Relaxed structures: R-3 ZnPtF6(12-32) on P63/mmc BN(0001)

1 cell of ZnPtF6(12-32) on 12 of BN(0001), with [2-201] along [11-20]; the film is strained by +4.3% and +2.5% in the plane and −1.9% along its normal. The learned potential PET-MAD placed the film on the substrate, for up to three pairs of terminations. DFT then relaxed up to 6 Å on each side of the interface, with the rest of the substrate held and the rest of the film rigid, and the same atoms of each slab alone.

The interface (72 B, 72 F, 72 N, 12 Pt and 12 Zn atoms), relaxed in r2SCAN+rVV10:
240
Lattice="-7.5069 0 0 2.5023 -8.6682 0 0 0 51.2" pbc="T T F"
N -3.737 -7.946 6.561
N -1.235 -7.946 6.561
N 1.268 -7.946 6.561
B -4.988 -7.223 6.562
B -2.486 -7.223 6.562
B 0.017 -7.223 6.562
N -4.988 -5.779 6.561
N -2.486 -5.779 6.561
N 0.016 -5.779 6.561
B -3.737 -5.056 6.562
B -1.235 -5.056 6.562
B 1.268 -5.056 6.562
N -6.239 -3.611 6.561
N -3.737 -3.611 6.561
N -1.235 -3.611 6.561
B -4.988 -2.889 6.562
B -2.486 -2.889 6.562
B 0.017 -2.889 6.562
N -4.988 -1.444 6.561
N -2.486 -1.444 6.561
N 0.017 -1.444 6.561
B -6.239 -0.722 6.562
B -3.737 -0.722 6.562
B -1.235 -0.722 6.562
B -3.763 -7.955 9.885
B -1.261 -7.955 9.885
B 1.242 -7.955 9.885
N -5.014 -7.233 9.885
N -2.512 -7.233 9.885
N -0.01 -7.233 9.885
B -5.014 -5.788 9.885
B -2.512 -5.788 9.885
B -0.01 -5.788 9.885
N -3.763 -5.066 9.885
N -1.261 -5.066 9.885
N 1.241 -5.066 9.885
B -6.265 -3.621 9.885
B -3.763 -3.621 9.885
B -1.261 -3.621 9.885
N -5.014 -2.898 9.885
N -2.512 -2.898 9.885
N -0.01 -2.898 9.885
B -5.014 -1.454 9.885
B -2.512 -1.454 9.885
B -0.01 -1.454 9.885
N -6.266 -0.732 9.885
N -3.763 -0.732 9.885
N -1.261 -0.732 9.885
N -3.753 -7.946 13.253
N -1.251 -7.946 13.253
N 1.251 -7.946 13.253
B -5.005 -7.223 13.253
B -2.502 -7.223 13.253
B 0 -7.223 13.253
N -5.005 -5.779 13.253
N -2.502 -5.779 13.253
N 0 -5.779 13.253
B -3.753 -5.056 13.253
B -1.251 -5.056 13.253
B 1.251 -5.056 13.253
N -6.256 -3.612 13.253
N -3.753 -3.612 13.253
N -1.251 -3.612 13.253
B -5.005 -2.889 13.253
B -2.502 -2.889 13.253
B 0 -2.889 13.253
N -5.005 -1.445 13.253
N -2.502 -1.445 13.253
N 0 -1.445 13.253
B -6.256 -0.722 13.253
B -3.753 -0.722 13.253
B -1.251 -0.722 13.253
B -3.753 -7.946 16.489
B -1.251 -7.946 16.489
B 1.251 -7.946 16.489
N -5.005 -7.223 16.489
N -2.502 -7.223 16.489
N 0 -7.223 16.489
B -5.005 -5.779 16.489
B -2.502 -5.779 16.489
B 0 -5.779 16.489
N -3.753 -5.056 16.489
N -1.251 -5.056 16.489
N 1.251 -5.056 16.489
B -6.256 -3.612 16.489
B -3.753 -3.612 16.489
B -1.251 -3.612 16.489
N -5.005 -2.889 16.489
N -2.502 -2.889 16.489
N 0 -2.889 16.489
B -5.005 -1.445 16.489
B -2.502 -1.445 16.489
B 0 -1.445 16.489
N -6.256 -0.722 16.489
N -3.753 -0.722 16.489
N -1.251 -0.722 16.489
N -3.761 -7.898 19.74
N -1.257 -7.898 19.747
N 1.245 -7.899 19.742
B -5.012 -7.175 19.744
B -2.509 -7.177 19.745
B -0.005 -7.176 19.745
N -5.011 -5.73 19.741
N -2.508 -5.732 19.745
N -0.007 -5.731 19.745
B -3.759 -5.01 19.745
B -1.258 -5.008 19.745
B 1.244 -5.009 19.744
N -6.262 -3.564 19.742
N -3.759 -3.565 19.745
N -1.258 -3.564 19.744
B -5.011 -2.842 19.744
B -2.509 -2.841 19.745
B -0.006 -2.842 19.744
N -5.011 -1.398 19.744
N -2.509 -1.397 19.746
N -0.006 -1.397 19.74
B -6.262 -0.674 19.743
B -3.761 -0.674 19.746
B -1.257 -0.676 19.743
N -5.015 -7.166 22.944
N -0.011 -2.837 22.94
B -3.768 -7.897 22.983
B -1.265 -7.889 23.027
B 1.246 -7.891 22.99
N -2.517 -7.171 23.015
N -0.01 -7.173 23.028
B -5.018 -5.725 22.991
B -2.512 -5.727 23.019
B -0.013 -5.727 23.017
N -3.764 -5.004 23.018
N -1.262 -5.002 23.019
N 1.237 -5.005 23.001
B -6.27 -3.561 22.988
B -3.768 -3.56 23.022
B -1.259 -3.558 22.998
N -5.018 -2.836 23.012
N -2.515 -2.839 23.026
B -5.016 -1.391 23.009
B -2.512 -1.394 23.017
B -0.011 -1.392 22.979
N -6.264 -0.672 22.967
N -3.761 -0.667 23.038
N -1.265 -0.668 22.999
F 0.192 -1.938 25.479
F -4.448 -7.824 25.598
F -4.834 -0.795 26.17
F -0.737 -7.162 26.624
Pt -6.725 -0.658 26.735
F -0.255 -4.47 26.922
Zn -3.083 -0.352 27.074
F -1.15 -0.527 27.241
F 1.716 -6.214 27.472
F -6.467 -2.22 27.941
F -3.503 -7.973 28.027
Pt -0.136 -5.965 28.061
Zn -3.965 -6.109 28.279
F -4.169 -4.152 28.433
F -3.87 -1.35 28.496
F -2.009 -5.739 28.594
F -1.696 -2.903 28.981
F -0.078 -7.645 29.195
F 0.501 -4.763 29.438
Zn 0.263 -2.766 29.643
Pt -3.502 -2.816 29.716
F -4.733 -6.612 30.03
F -0.053 -0.786 29.983
F -5.315 -2.678 30.423
F -2.523 -8.272 30.528
F -3.165 -4.31 30.916
F -2.839 -1.436 30.927
Zn -0.572 -8.091 31.147
Pt -4.352 -8.111 31.206
F -0.828 -6.117 31.482
F -0.485 -3.268 31.458
F 1.347 -7.926 31.887
F -5.864 -4.936 32.001
F -3.674 -6.748 32.396
F -6.553 -0.915 32.44
Zn -3.921 -4.743 32.713
Pt -0.169 -4.739 32.705
F -1.31 -8.556 32.986
F -4.156 -2.736 33.01
F -1.98 -4.545 33.415
F -1.684 -1.555 33.529
F 0.506 -3.367 33.925
F 0.128 -6.202 33.968
Pt -3.497 -1.358 34.233
Zn 0.258 -1.362 34.242
F -4.981 -8.023 34.538
F -4.638 -5.174 34.514
F -5.308 -1.164 34.943
F -2.51 -6.842 35.058
F -0.319 -8.654 35.453
F -3.199 -2.821 35.496
Pt -4.322 -6.645 35.762
Zn -0.567 -6.649 35.77
F -0.458 -1.793 36.042
F -0.801 -4.642 36.066
F 1.374 -6.451 36.472
F -5.837 -3.461 36.586
F -4.025 -8.108 37.025
F -3.647 -5.273 36.981
Zn -3.895 -3.267 37.298
Pt -0.143 -3.264 37.29
F -1.283 -7.08 37.571
F -4.129 -1.26 37.594
F -1.954 -3.07 38
F -1.658 -0.08 38.114
F 0.532 -1.892 38.509
F 0.155 -4.727 38.553
Zn -4.747 -8.586 38.85
Pt -0.966 -8.565 38.796
F -4.995 -6.571 39.081
F -4.667 -3.703 39.093
F -2.802 -8.418 39.478
F -2.508 -5.331 39.59
F -0.263 -7.224 40.029
F -3.083 -1.407 39.97
Pt -4.327 -5.195 40.291
Zn -0.588 -5.255 40.38
F -0.835 -3.25 40.538
F -0.23 -0.342 40.85
F 1.371 -5.122 41.035
F -5.818 -2.285 41.37
F -3.942 -6.655 41.507
F -3.654 -3.868 41.576
Zn -3.864 -1.913 41.713
Pt -0.175 -2.076 41.929
F -4.296 -0.046 42.001
F -1.353 -5.853 42.098
F -2.026 -1.824 42.516
Zn -4.764 -7.734 42.84
F 0.797 -7.526 42.867
F -0.045 -3.601 43.018
Pt -1.141 -7.388 43.356
F -7.051 -0.901 43.368
F -3.042 -7.26 43.845
F -3.468 -0.203 44.509
F -0.605 -6.155 44.666

The strained slab of R-3 ZnPtF6(12-32) alone (72 F, 12 Pt and 12 Zn atoms), relaxed in r2SCAN+rVV10:
96
Lattice="-7.5069 0 0 2.5023 -8.6682 0 0 0 33.6" pbc="T T F"
F 0.215 -1.88 7.151
F -4.424 -7.809 7.317
F -4.846 -0.776 7.95
F -0.805 -7.157 8.473
Pt -6.746 -0.641 8.456
F -0.332 -4.45 8.797
F -1.179 -0.519 8.942
Zn -3.115 -0.352 8.88
F 1.66 -6.202 9.304
F -6.532 -2.191 9.701
F -3.578 -7.973 9.8
Pt -0.188 -5.967 9.899
Zn -4.003 -6.114 10.076
F -4.207 -4.151 10.231
F -3.913 -1.361 10.293
F -2.054 -5.752 10.452
F -1.742 -2.909 10.781
F -0.105 -7.664 11.009
F 0.463 -4.766 11.27
Zn 0.222 -2.767 11.41
Pt -3.547 -2.822 11.512
F -4.773 -6.623 11.826
F -0.103 -0.797 11.785
F -5.364 -2.681 12.204
F -2.569 -8.279 12.326
F -3.214 -4.311 12.712
F -2.89 -1.448 12.722
Zn -0.617 -8.101 12.949
Pt -4.399 -8.122 13.003
F -0.872 -6.128 13.279
F -0.529 -3.28 13.255
F 1.303 -7.937 13.684
F -5.908 -4.948 13.799
F -3.718 -6.76 14.194
F -6.598 -0.926 14.238
Zn -3.966 -4.754 14.511
Pt -0.214 -4.75 14.503
F -1.354 -8.567 14.783
F -4.2 -2.747 14.807
F -2.024 -4.556 15.213
F -1.729 -1.567 15.327
F 0.461 -3.379 15.722
F 0.084 -6.213 15.766
Pt -3.541 -1.369 16.031
Zn 0.214 -1.373 16.039
F -5.025 -8.034 16.336
F -4.682 -5.186 16.312
F -5.352 -1.175 16.741
F -2.554 -6.854 16.855
F -0.364 -8.666 17.25
F -3.244 -2.832 17.294
Pt -4.366 -6.656 17.559
Zn -0.611 -6.66 17.567
F -0.502 -1.804 17.84
F -0.846 -4.653 17.864
F 1.33 -6.462 18.269
F -5.881 -3.472 18.383
F -4.069 -8.119 18.822
F -3.691 -5.285 18.778
Zn -3.939 -3.279 19.096
Pt -0.187 -3.275 19.087
F -1.328 -7.091 19.368
F -4.173 -1.272 19.392
F -1.998 -3.081 19.797
F -1.702 -0.091 19.912
F 0.488 -1.903 20.307
F 0.11 -4.738 20.35
Zn -4.791 -8.598 20.647
Pt -1.01 -8.576 20.593
F -5.04 -6.582 20.879
F -4.711 -3.714 20.891
F -2.846 -8.429 21.276
F -2.552 -5.342 21.387
F -0.307 -7.235 21.826
F -3.128 -1.418 21.768
Pt -4.372 -5.207 22.088
Zn -0.632 -5.266 22.178
F -0.879 -3.261 22.336
F -0.274 -0.353 22.648
F 1.327 -5.133 22.833
F -5.862 -2.296 23.168
F -3.986 -6.666 23.304
F -3.699 -3.879 23.373
Zn -3.908 -1.925 23.511
Pt -0.22 -2.088 23.727
F -4.34 -0.058 23.799
F -1.397 -5.864 23.895
F -2.07 -1.835 24.313
Zn -4.808 -7.745 24.637
F 0.752 -7.537 24.664
F -0.09 -3.612 24.815
Pt -1.185 -7.399 25.154
F -7.095 -0.912 25.165
F -3.086 -7.271 25.642
F -3.512 -0.214 26.307
F -0.649 -6.166 26.463
